Relaxed structures from a DFT study of SiH3I adsorbed on Si/Ti-terminated C54-TiSi2(131) (axes a < b < c)

They can include metastable forms and reference structures, such as a clean host or a free molecule. Learned potentials proposed many of the starting structures, and made any amorphous part.

A slab (H3ISi49Ti24), relaxed in rev-vdW-DF2 with the first 36 atoms held:
77
Lattice="11.2998 0 0 -0.3276 9.7828 0 0 0 25" pbc="T T F"
Ti 2.534 0.134 6.02
Si -0.004 1.211 6
Si 8.731 2.317 6.04
Ti 6.192 3.394 6.02
Si 3.653 4.472 6
Si 1.088 5.578 6.04
Ti 9.849 6.655 6.02
Si 7.311 7.733 6
Si 4.746 8.839 6.04
Si 6.667 0.95 6.575
Si 4.103 2.057 6.615
Ti 1.564 3.134 6.596
Si 10.325 4.211 6.575
Si 7.76 5.317 6.615
Ti 5.221 6.395 6.596
Si 2.682 7.472 6.575
Si 0.117 8.578 6.615
Ti 8.879 9.656 6.596
Si 4.083 0.167 8.302
Si 1.518 1.274 8.342
Ti 10.279 2.351 8.322
Si 7.74 3.428 8.302
Si 5.175 4.535 8.342
Ti 2.636 5.612 8.322
Si 0.098 6.689 8.302
Si 8.832 7.796 8.342
Ti 6.294 8.873 8.322
Si 8.189 1.013 8.918
Ti 5.651 2.09 8.898
Si 3.112 3.168 8.878
Si 0.547 4.274 8.918
Ti 9.308 5.351 8.898
Si 6.769 6.428 8.878
Si 4.204 7.535 8.918
Ti 1.666 8.612 8.898
Si 10.427 9.69 8.878
Ti 3.051 1.33 10.646
Si 0.518 2.382 10.623
Si 4.176 5.649 10.617
Si 7.845 8.904 10.63
Si 5.596 0.255 10.684
Si 9.262 3.516 10.678
Ti 6.705 4.585 10.682
Si 1.61 6.779 10.686
Ti 10.374 7.845 10.665
Ti 9.718 1.038 11.229
Si 7.192 2.144 11.199
Ti 2.084 4.307 11.209
Si 10.884 5.405 11.181
Ti 5.758 7.553 11.202
Si 3.236 8.667 11.19
Si 4.601 3.257 11.257
Si 8.284 6.511 11.262
Si 0.632 9.782 11.289
Ti 7.118 0.257 12.928
Si 4.636 1.317 12.869
Si 1.998 2.466 12.94
Ti 10.823 3.55 12.885
Ti 3.149 6.784 12.887
Si 0.696 7.809 12.897
Si 8.319 4.559 12.96
Si 5.611 5.73 12.952
Si 9.336 8.974 12.99
Si -0.016 1.037 13.436
Si 8.794 2.176 13.447
Ti 9.879 6.51 13.448
Si 7.356 7.498 13.42
Si 4.695 8.653 13.417
Ti 6.167 3.274 13.485
Si 3.616 4.297 13.489
Si 1.112 5.378 13.543
Ti 2.542 0.021 13.594
H 6.74 0.134 14.839
Si 7.429 1.524 15.188
H 6.354 2.669 15.369
I 2.687 0.261 16.201
H 7.879 1.344 16.595

A slab (H3ISi49Ti24), relaxed in rev-vdW-DF2 with the first 36 atoms held:
77
Lattice="11.2998 0 0 -0.3276 9.7828 0 0 0 25" pbc="T T F"
Ti 2.534 0.134 6.02
Si -0.004 1.211 6
Si 8.731 2.317 6.04
Ti 6.192 3.394 6.02
Si 3.653 4.472 6
Si 1.088 5.578 6.04
Ti 9.849 6.655 6.02
Si 7.311 7.733 6
Si 4.746 8.839 6.04
Si 6.667 0.95 6.575
Si 4.103 2.057 6.615
Ti 1.564 3.134 6.596
Si 10.325 4.211 6.575
Si 7.76 5.317 6.615
Ti 5.221 6.395 6.596
Si 2.682 7.472 6.575
Si 0.117 8.578 6.615
Ti 8.879 9.656 6.596
Si 4.083 0.167 8.302
Si 1.518 1.274 8.342
Ti 10.279 2.351 8.322
Si 7.74 3.428 8.302
Si 5.175 4.535 8.342
Ti 2.636 5.612 8.322
Si 0.098 6.689 8.302
Si 8.832 7.796 8.342
Ti 6.294 8.873 8.322
Si 8.189 1.013 8.918
Ti 5.651 2.09 8.898
Si 3.112 3.168 8.878
Si 0.547 4.274 8.918
Ti 9.308 5.351 8.898
Si 6.769 6.428 8.878
Si 4.204 7.535 8.918
Ti 1.666 8.612 8.898
Si 10.427 9.69 8.878
Si 0.519 2.402 10.624
Ti 10.345 7.859 10.648
Si 7.829 8.921 10.615
Si 5.607 0.245 10.674
Ti 3.044 1.306 10.675
Si 9.26 3.518 10.675
Ti 6.708 4.585 10.666
Si 4.168 5.651 10.652
Si 1.615 6.783 10.711
Si 0.945 0.005 11.231
Ti 9.73 1.051 11.187
Si 7.242 2.139 11.163
Si 4.653 3.2 11.166
Si 10.869 5.42 11.187
Ti 5.761 7.563 11.182
Si 3.261 8.628 11.202
Ti 2.076 4.305 11.344
Si 8.258 6.534 11.265
Ti 7.137 0.288 12.876
Si 4.672 1.293 12.925
Ti 10.78 3.523 12.885
Si 8.336 4.556 12.866
Si 5.686 5.735 12.944
Si 0.572 7.888 12.863
Si 1.969 2.379 12.988
Si 9.293 9.023 12.967
Ti 3.092 6.844 13.114
Ti 6.234 3.253 13.41
Si 3.782 4.157 13.359
Ti 2.247 9.727 13.445
Si 11.194 1.068 13.509
Si 8.752 2.105 13.515
Si 0.886 5.505 13.462
Ti 9.802 6.557 13.45
Si 7.285 7.588 13.478
Si 4.842 8.617 13.501
H 1.801 9.598 15.312
Si 2.153 8.038 15.446
I 3.405 5.149 15.773
H 0.854 7.551 16.03
H 3.117 8.181 16.585

A slab (H3ISi49Ti24), relaxed in rev-vdW-DF2 with the first 36 atoms held:
77
Lattice="11.2998 0 0 -0.3276 9.7828 0 0 0 25" pbc="T T F"
Ti 2.534 0.134 6.02
Si -0.004 1.211 6
Si 8.731 2.317 6.04
Ti 6.192 3.394 6.02
Si 3.653 4.472 6
Si 1.088 5.578 6.04
Ti 9.849 6.655 6.02
Si 7.311 7.733 6
Si 4.746 8.839 6.04
Si 6.667 0.95 6.575
Si 4.103 2.057 6.615
Ti 1.564 3.134 6.596
Si 10.325 4.211 6.575
Si 7.76 5.317 6.615
Ti 5.221 6.395 6.596
Si 2.682 7.472 6.575
Si 0.117 8.578 6.615
Ti 8.879 9.656 6.596
Si 4.083 0.167 8.302
Si 1.518 1.274 8.342
Ti 10.279 2.351 8.322
Si 7.74 3.428 8.302
Si 5.175 4.535 8.342
Ti 2.636 5.612 8.322
Si 0.098 6.689 8.302
Si 8.832 7.796 8.342
Ti 6.294 8.873 8.322
Si 8.189 1.013 8.918
Ti 5.651 2.09 8.898
Si 3.112 3.168 8.878
Si 0.547 4.274 8.918
Ti 9.308 5.351 8.898
Si 6.769 6.428 8.878
Si 4.204 7.535 8.918
Ti 1.666 8.612 8.898
Si 10.427 9.69 8.878
Si 0.518 2.391 10.642
Si 4.175 5.654 10.618
Si 7.84 8.911 10.624
Si 5.602 0.256 10.678
Ti 3.057 1.324 10.659
Si 9.25 3.52 10.705
Ti 6.696 4.598 10.661
Si 1.623 6.77 10.678
Ti 10.365 7.836 10.67
Si 7.218 2.155 11.18
Ti 2.109 4.294 11.165
Si 10.888 5.4 11.198
Ti 5.744 7.564 11.183
Si 3.247 8.665 11.175
Si 0.641 9.76 11.248
Ti 9.727 1.039 11.28
Si 4.61 3.26 11.26
Si 8.273 6.52 11.268
Ti 7.125 0.269 12.882
Si 4.674 1.28 12.884
Si 2.015 2.484 12.949
Si 8.254 4.6 12.921
Ti 3.157 6.801 12.879
Si 0.697 7.775 12.909
Si 9.26 8.923 12.944
Ti 10.774 3.552 12.988
Si 5.641 5.744 12.971
Si 0.086 0.92 13.395
Ti 6.165 3.277 13.444
Ti 2.22 9.779 13.437
Si 8.58 2.212 13.456
Si 3.632 4.312 13.466
Si 1.207 5.327 13.455
Si 7.191 7.593 13.489
Si 4.757 8.63 13.516
Ti 9.881 6.472 13.572
H 11.022 2.903 14.705
Si 10.471 4.29 15.428
H 9.288 3.796 16.214
I 9.835 7.039 16.208
H 0.304 4.442 16.392

A slab (H3ISi49Ti24), relaxed in rev-vdW-DF2 with the first 36 atoms held:
77
Lattice="11.2998 0 0 -0.3276 9.7828 0 0 0 25" pbc="T T F"
Ti 2.534 0.134 6.02
Si -0.004 1.211 6
Si 8.731 2.317 6.04
Ti 6.192 3.394 6.02
Si 3.653 4.472 6
Si 1.088 5.578 6.04
Ti 9.849 6.655 6.02
Si 7.311 7.733 6
Si 4.746 8.839 6.04
Si 6.667 0.95 6.575
Si 4.103 2.057 6.615
Ti 1.564 3.134 6.596
Si 10.325 4.211 6.575
Si 7.76 5.317 6.615
Ti 5.221 6.395 6.596
Si 2.682 7.472 6.575
Si 0.117 8.578 6.615
Ti 8.879 9.656 6.596
Si 4.083 0.167 8.302
Si 1.518 1.274 8.342
Ti 10.279 2.351 8.322
Si 7.74 3.428 8.302
Si 5.175 4.535 8.342
Ti 2.636 5.612 8.322
Si 0.098 6.689 8.302
Si 8.832 7.796 8.342
Ti 6.294 8.873 8.322
Si 8.189 1.013 8.918
Ti 5.651 2.09 8.898
Si 3.112 3.168 8.878
Si 0.547 4.274 8.918
Ti 9.308 5.351 8.898
Si 6.769 6.428 8.878
Si 4.204 7.535 8.918
Ti 1.666 8.612 8.898
Si 10.427 9.69 8.878
Si 0.52 2.388 10.64
Si 4.175 5.657 10.62
Si 7.842 8.912 10.623
Si 5.6 0.252 10.678
Ti 3.055 1.325 10.665
Si 9.25 3.522 10.7
Ti 6.693 4.595 10.661
Si 1.625 6.771 10.681
Ti 10.365 7.844 10.672
Si 7.216 2.151 11.179
Ti 2.103 4.296 11.175
Si 10.881 5.402 11.175
Ti 5.75 7.565 11.197
Si 3.244 8.665 11.184
Ti 9.729 1.039 11.275
Si 4.607 3.263 11.27
Si 8.268 6.52 11.256
Si 0.64 9.768 11.27
Ti 7.128 0.263 12.882
Si 4.677 1.278 12.877
Si 8.268 4.596 12.936
Ti 3.159 6.805 12.892
Si 0.697 7.809 12.938
Si 2.01 2.493 12.97
Ti 10.771 3.557 12.957
Si 5.632 5.744 12.965
Si 9.288 8.951 12.976
Si 0.088 0.976 13.421
Si 8.584 2.203 13.436
Ti 6.169 3.279 13.45
Si 1.16 5.371 13.431
Ti 2.559 0.002 13.458
Si 3.636 4.314 13.473
Ti 9.879 6.488 13.46
Si 7.257 7.567 13.491
Si 4.772 8.622 13.533
H 10.757 3.092 14.739
Si 10.252 4.583 15.301
H 9.934 6.181 15.328
H 9.063 4.122 16.088
I 0.758 4.741 17.048
